Relaxed surfaces of SrGeCu2Se4 (P3121)

Miller indices refer to the conventional cell with roughly a = 6.4 Å, c = 15.9 Å. A slab's termination, or an adsorbate's site, needn't be the most stable one. Unless it was free, the lattice is the bulk crystal's, which may come from another functional.

A (10-11) slab (24 Cu, 12 Ge, 48 Se and 12 Sr atoms), relaxed in r2SCAN+rVV10 with the first 30 atoms held:
96
Lattice="12.8207 0 0 3.2052 16.8956 0 0 0 25.8865" pbc="T T F"
Cu 2.345 10.332 11.152
Cu 8.756 10.332 11.152
Cu 4.775 15.76 11.738
Cu 11.186 15.76 11.738
Se 4.891 13.335 11.958
Se 11.301 13.335 11.958
Se 3.581 0.114 12.113
Se 9.992 0.114 12.113
Cu 5.7 4.378 12.079
Cu 12.11 4.378 12.079
Sr 8.137 14.089 12.272
Sr 14.547 14.089 12.272
Se 1.388 5.466 12.635
Se 7.799 5.466 12.635
Sr 6.162 8.224 12.943
Sr 12.573 8.224 12.943
Se 7.799 10.981 13.252
Se 14.209 10.981 13.252
Sr 1.727 2.358 13.614
Sr 8.137 2.358 13.614
Cu 5.7 12.069 13.807
Cu 12.11 12.069 13.807
Se 3.581 16.333 13.773
Se 9.992 16.333 13.773
Se 4.891 3.112 13.928
Se 11.301 3.112 13.928
Cu 4.775 0.687 14.148
Cu 11.186 0.687 14.148
Cu 2.345 6.115 14.734
Cu 8.756 6.115 14.734
Se 4.645 12.8 7.948
Se 10.976 12.749 7.954
Sr 2.988 10.339 8.129
Se 3.737 1.34 8.425
Se 10.131 1.326 8.431
Se 1.924 4.841 8.538
Se 8.317 4.839 8.544
Sr 5.166 4.022 8.729
Sr 11.519 4.029 8.72
Cu 2.796 13.731 9.114
Cu 9.197 13.771 9.134
Cu 2.014 2.582 9.384
Cu 8.422 2.597 9.389
Se 7.857 11.955 9.653
Se 3.402 15.869 9.742
Se 9.826 15.893 9.735
Se 14.145 12.062 9.828
Cu 5.7 7.984 9.927
Cu 12.005 8.035 9.919
Se 7.956 8.348 9.926
Se 14.305 8.315 9.95
Ge 5.548 12.118 10.021
Ge 11.709 12.062 9.988
Ge 5.018 0.631 10.268
Ge 11.419 0.628 10.267
Ge 2.276 6.128 10.5
Ge 8.655 6.175 10.501
Se 4.629 9.952 10.636
Se 12.973 2.424 10.831
Se 11.039 6.134 10.842
Se 11.047 9.939 10.818
Se 6.564 2.423 10.851
Se 4.642 6.147 10.863
Se 4.642 10.301 15.024
Se 11.038 10.312 15.044
Se 6.562 14.038 15.037
Se 11.047 6.507 15.07
Se 12.976 14.01 15.053
Se 4.629 6.495 15.249
Ge 2.277 10.322 15.387
Ge 8.656 10.27 15.385
Ge 5.011 15.823 15.621
Ge 11.426 15.812 15.617
Ge 5.549 4.329 15.865
Ge 11.711 4.385 15.9
Se 14.306 8.134 15.937
Se 7.956 8.098 15.96
Cu 12.007 8.412 15.968
Cu 5.699 8.463 15.959
Se 3.403 0.58 16.146
Se 9.823 0.552 16.15
Se 1.325 4.387 16.059
Se 7.858 4.49 16.231
Cu 8.419 13.849 16.496
Cu 14.838 13.866 16.503
Cu 2.796 2.719 16.775
Cu 9.199 2.675 16.755
Sr 5.166 12.427 17.156
Sr 11.519 12.416 17.167
Se 8.313 11.607 17.339
Se 14.75 11.607 17.351
Se 3.739 15.111 17.465
Se 10.131 15.115 17.452
Sr 2.989 6.111 17.757
Se 4.646 3.649 17.94
Se 10.978 3.696 17.933
